Relaxed structures from a DFT study of the aqueous equilibrium [WO2(C3H3O4)(OH)(H2O)] + C3H4O4 ⇌ [WO2(C3H3O4)2(H2O)] + H2O; ligand, in any protonation state: malonate

They can include metastable forms and fragments. Learned potentials proposed many of the starting structures.

A dissolved species (6 C, 8 H, 11 O and 1 W atoms, singlet), relaxed in B3LYP-D4 in a continuum of water:
26
pbc="F F F"
W -1.188 -1.679 -0.267
O -2.037 -0.173 0.661
C -2.536 1.015 0.347
O -3.396 1.178 -0.493
C -1.943 2.155 1.168
C -0.464 2.292 0.886
O 0.313 1.654 1.759
O -0.015 2.902 -0.071
H -2.443 3.09 0.893
H -2.101 1.93 2.232
O 0.12 0.015 -0.952
C 1.338 0.098 -1.148
O 1.926 1.257 -1.246
C 2.25 -1.084 -1.247
C 1.6 -2.44 -1.451
O 0.422 -2.652 -0.905
O 2.188 -3.326 -2.048
H 2.793 -1.132 -0.284
H 3.008 -0.908 -2.022
O -2.049 -1.605 -1.759
O -1.912 -2.998 0.581
O 0.193 -1.309 1.556
H 1.254 1.775 1.519
H 1.294 1.986 -1.005
H 1.091 -1.679 1.518
H 0.294 -0.362 1.779

A dissolved species (6 C, 6 H, 10 O and 1 W atoms, singlet), relaxed in B3LYP-D4 in a continuum of water:
23
pbc="F F F"
W -1.816 0.728 0.303
O -0.758 -1.098 -0.551
C -0.075 -1.965 0.005
O 0.44 -2.961 -0.666
C 0.26 -1.96 1.464
C -0.793 -1.361 2.38
O -1.472 -0.323 1.939
O -0.967 -1.798 3.503
H 1.163 -1.328 1.566
H 0.524 -2.968 1.803
O 0.379 1.233 0.613
C 1.273 1.482 -0.204
O 2.479 1.799 0.183
C 1.092 1.422 -1.688
C -0.29 1.786 -2.204
O -1.328 1.438 -1.473
O -0.431 2.337 -3.28
H 1.267 0.368 -1.975
H 1.852 2.029 -2.193
O -2.236 2.203 1.095
O -3.331 0.042 -0.161
H 0.222 -2.89 -1.619
H 2.548 1.786 1.16

A dissolved species (6 C, 10 H, 12 O and 1 W atoms, singlet), relaxed in B3LYP-D4 in a continuum of water:
29
pbc="F F F"
W -1.247 2.029 -0.648
O 1.831 -0.553 0.089
C 1.44 -1.023 1.15
O 1.735 -2.248 1.537
C 0.521 -0.327 2.127
C 0.634 1.173 2.096
O 0.068 1.903 1.29
O 1.408 1.66 3.04
H 0.708 -0.702 3.14
H -0.502 -0.605 1.829
O 0.862 -1.814 -2.268
C -0.354 -2.352 -2.293
O -0.765 -2.846 -3.327
C -1.189 -2.316 -1.023
C -1.864 -0.959 -0.831
O -1.018 0.015 -0.608
O -3.078 -0.828 -0.893
H -0.549 -2.515 -0.152
H -1.959 -3.089 -1.1
O -1.952 2.135 -2.217
O -0.517 3.807 -0.566
O -2.597 2.117 0.434
O 0.871 1.574 -1.36
H -0.101 4.091 0.264
H 1.475 2.332 -1.305
H 1.451 2.636 2.982
H 1.29 0.843 -0.843
H 1.123 -1.44 -1.398
H 2.276 -2.697 0.856

A dissolved species (6 C, 6 H, 10 O and 1 W atoms, singlet), relaxed in B3LYP-D4 in a continuum of water:
23
pbc="F F F"
W 1.263 -0.981 0.674
O 2.112 -0.453 -1.009
C 1.75 -0.247 -2.272
O 2.588 -0.038 -3.127
C 0.267 -0.24 -2.564
C -0.589 -1.222 -1.791
O -0.207 -1.498 -0.557
O -1.596 -1.716 -2.266
H 0.101 -0.368 -3.639
H -0.096 0.767 -2.283
O -0.079 -1.077 2.088
C -1.196 -0.495 2.505
O -1.696 -0.801 3.567
C -1.84 0.521 1.582
C -0.892 1.415 0.841
O 0.231 1.068 0.463
O -1.361 2.608 0.589
H -2.582 1.11 2.131
H -2.379 -0.055 0.804
O 2.485 0.058 1.636
O 1.959 -2.518 0.911
H -0.722 3.13 0.061
H 2.48 1.032 1.653

A dissolved species with 12 outer waters (6 C, 30 H, 22 O and 1 W atoms, singlet), relaxed in B3LYP-D4 in a continuum of water:
59
pbc="F F F"
W -0.769 -0.286 -0.63
O 0.388 -2.115 -1.044
C 1.132 -2.825 -0.333
O 1.782 -3.818 -0.818
C 1.345 -2.552 1.129
C 0.206 -1.868 1.854
O -0.474 -0.948 1.211
O -0.042 -2.128 3.023
H 2.21 -1.864 1.191
H 1.623 -3.474 1.653
O 1.332 0.352 -0.402
C 2.141 0.904 -1.176
O 3.355 1.13 -0.829
C 1.741 1.381 -2.543
C 0.655 0.593 -3.243
O -0.305 0.066 -2.518
O 0.643 0.49 -4.461
H 2.618 1.469 -3.194
H 1.336 2.401 -2.396
O -1.288 1.302 -0.145
O -2.245 -1.117 -0.988
H 1.631 -3.943 -1.877
H 3.548 0.832 0.185
O -2.604 -2.51 -3.477
H -2.501 -2.035 -2.63
H -2.214 -1.916 -4.163
O 0.578 3.263 0.753
H -0.062 2.605 0.417
H 0.029 3.944 1.211
O -0.91 5.096 2.169
H -1.527 4.515 2.683
H -1.485 5.649 1.618
O 1.45 -4.189 -3.25
H 0.475 -4.39 -3.385
H 1.627 -3.379 -3.755
O -3.446 1.654 1.63
H -2.73 1.546 0.969
H -4.183 2.042 1.135
O 2.038 2.056 2.723
H 1.484 2.479 2.019
H 1.414 1.789 3.439
O -2.487 3.357 3.558
H -3.249 3.757 4.002
H -2.874 2.744 2.884
O -1.123 -4.765 -3.44
H -1.374 -5.264 -4.233
H -1.679 -3.938 -3.462
O 3.75 0.467 1.536
H 4.633 0.729 1.839
H 3.096 1.032 2.057
O -1.722 -0.251 4.215
H -1.215 -0.989 3.806
H -2.126 -0.63 5.01
O -1.5 -0.991 -5.491
H -0.761 -0.444 -5.139
H -2.131 -0.352 -5.856
O 0.34 1.461 4.814
H -0.414 0.847 4.627
H 0.841 1.029 5.522

A dissolved species with 12 outer waters (6 C, 32 H, 23 O and 1 W atoms, singlet), relaxed in B3LYP-D4 in a continuum of water:
62
pbc="F F F"
W -1.832 -1.013 -0.173
O -2.705 0.525 0.681
C -3.168 1.702 0.274
O -4.016 1.82 -0.586
C -2.56 2.885 1.015
C -1.068 2.978 0.763
O -0.315 2.392 1.659
O -0.613 3.546 -0.232
H -3.039 3.805 0.663
H -2.743 2.742 2.089
O -0.577 0.667 -0.971
C 0.619 0.746 -1.267
O 1.163 1.896 -1.558
C 1.558 -0.412 -1.256
C 0.951 -1.795 -1.343
O -0.228 -2.009 -0.826
O 1.613 -2.72 -1.809
H 2.079 -0.363 -0.28
H 2.328 -0.287 -2.027
O -2.703 -0.976 -1.671
O -2.542 -2.318 0.708
O -0.457 -0.561 1.514
H 0.72 2.453 1.465
H 0.541 2.63 -1.306
H 0.388 -1.106 1.678
H -0.26 0.383 1.657
O -2.013 3.56 -2.688
H -1.577 3.614 -1.811
H -1.502 4.156 -3.255
O -1.505 -0.895 4.153
H -1.373 0.06 4.356
H -1.345 -0.928 3.19
O 2.171 2.472 1.317
H 2.584 1.596 1.564
H 2.371 2.588 0.375
O 1.944 -4.24 0.636
H 1.886 -3.943 -0.293
H 2.821 -4.646 0.713
O -0.164 -0.965 -3.815
H 0.717 -0.899 -4.226
H -0.66 -0.132 -3.96
O 2.501 -1.737 -4.429
H 3.274 -1.161 -4.335
H 2.394 -2.151 -3.55
O -1.111 1.855 4.395
H -0.358 2.117 4.947
H -0.84 2.078 3.483
O 1.623 -1.948 2.111
H 1.76 -2.787 1.604
H 1.4 -2.195 3.045
O 0.761 -2.378 4.656
H -0.054 -1.817 4.588
H 1.31 -1.947 5.328
O 3.341 0.166 2.025
H 4.086 -0.051 1.445
H 2.766 -0.64 2.025
O -2.148 0.981 -3.747
H -2.445 0.407 -3.015
H -2.065 1.877 -3.348
O -1.426 -3.389 -3.81
H -1.283 -3.776 -4.685
H -0.975 -2.511 -3.849

A dissolved species with 12 outer waters (6 C, 32 H, 23 O and 1 W atoms, singlet), relaxed in B3LYP-D4 in a continuum of water:
62
pbc="F F F"
W -1.634 -0.359 0.337
O -2.114 1.322 1.221
C -2.809 2.411 0.903
O -3.85 2.383 0.281
C -2.182 3.688 1.434
C -0.692 3.723 1.155
O 0.059 3.297 2.132
O -0.256 4.106 0.066
H -2.671 4.547 0.961
H -2.356 3.712 2.52
O -1.066 1.081 -1.233
C -0.219 1.048 -2.145
O -0.121 2.004 -3.002
C 0.787 -0.056 -2.28
C 0.351 -1.426 -1.809
O -0.473 -1.505 -0.794
O 0.807 -2.438 -2.326
H 1.639 0.238 -1.636
H 1.161 -0.115 -3.307
O -3.121 -0.646 -0.501
O -1.712 -1.44 1.699
O 0.393 0.368 0.979
H 1.093 3.295 1.929
H -0.768 2.792 -2.769
H 1.032 -0.303 1.388
H 0.378 1.143 1.564
O -1.377 -4.249 1.178
H -1.52 -3.305 1.389
H -1.218 -4.671 2.037
O 1.998 -1.29 2.156
H 1.38 -1.672 2.828
H 2.352 -2.055 1.63
O -3.737 0.899 -2.831
H -3.62 0.437 -1.977
H -3.323 1.764 -2.691
O 2.547 3.208 1.746
H 2.648 3.194 0.764
H 2.905 2.345 2.08
O -1.629 3.914 -2.3
H -1.239 4.119 -1.416
H -1.517 4.717 -2.832
O 3.591 0.877 2.699
H 3.766 0.916 3.651
H 3.04 0.067 2.568
O 0.01 -2.211 3.791
H -0.678 -1.925 3.154
H -0.138 -1.67 4.581
O 2.263 3.418 -0.969
H 2.215 2.578 -1.45
H 1.337 3.623 -0.716
O -1.818 -0.785 -3.997
H -1.335 -0.304 -4.684
H -2.488 -0.144 -3.669
O 0.797 -4.546 -0.486
H 0.012 -4.433 0.105
H 0.691 -3.872 -1.194
O 2.953 -3.356 0.7
H 3.426 -4.006 1.241
H 2.187 -3.849 0.307
O 0.993 -7.096 -1.528
H 1.933 -7.323 -1.476
H 0.936 -6.183 -1.155
